Relaxed crystal structures

Ca3TeO6 (P21/c), relaxed in r2SCAN:
{"group": "P2_1/c", "cell": {"a": 5.566, "b": 5.812, "c": 9.742, "beta": 124.55}, "sites": [["Ca", "2a", 0, 0, 0], ["Ca", "4e", 0.2288, 0.0549, 0.745], ["Te", "2d", 0.5, 0, 0.5], ["O", "4e", 0.1689, 0.1784, 0.4505], ["O", "4e", 0.26, 0.7258, 0.43], ["O", "4e", 0.3885, 0.0542, 0.2752]]}

Mg3WO6 (P21/c), relaxed in r2SCAN:
{"group": "P2_1/c", "cell": {"a": 5.095, "b": 5.3, "c": 9.093, "beta": 123.81}, "sites": [["Mg", "2a", 0, 0, 0], ["Mg", "4e", 0.2287, 0.0527, 0.7363], ["W", "2d", 0.5, 0, 0.5], ["O", "4e", 0.1316, 0.1764, 0.4456], ["O", "4e", 0.2507, 0.6978, 0.4172], ["O", "4e", 0.3925, 0.074, 0.2636]]}

Sr3TeO6 (P21/c), relaxed in r2SCAN:
{"group": "P2_1/c", "cell": {"a": 5.866, "b": 6.054, "c": 10.222, "beta": 124.85}, "sites": [["Sr", "2a", 0, 0, 0], ["Sr", "4e", 0.2605, 0.047, 0.7476], ["Te", "2d", 0.5, 0, 0.5], ["O", "4e", 0.185, 0.0423, 0.2816], ["O", "4e", 0.2768, 0.6779, 0.0433], ["O", "4e", 0.3895, 0.2374, 0.0602]]}

Sr3WO6 (P21/c), relaxed in r2SCAN:
{"group": "P2_1/c", "cell": {"a": 5.821, "b": 6.07, "c": 10.18, "beta": 124.89}, "sites": [["Sr", "2a", 0, 0, 0], ["Sr", "4e", 0.2314, 0.0519, 0.7454], ["W", "2d", 0.5, 0, 0.5], ["O", "4e", 0.1858, 0.1731, 0.4552], ["O", "4e", 0.2697, 0.7371, 0.4355], ["O", "4e", 0.385, 0.0467, 0.2828]]}

Ca3WO6 (P21/c), relaxed in r2SCAN:
{"group": "P2_1/c", "cell": {"a": 5.527, "b": 5.814, "c": 9.693, "beta": 124.47}, "sites": [["Ca", "2a", 0, 0, 0], ["Ca", "4e", 0.2265, 0.0586, 0.7431], ["W", "2d", 0.5, 0, 0.5], ["O", "4e", 0.1658, 0.1755, 0.4496], ["O", "4e", 0.2609, 0.7251, 0.4279], ["O", "4e", 0.3912, 0.0545, 0.2753]]}
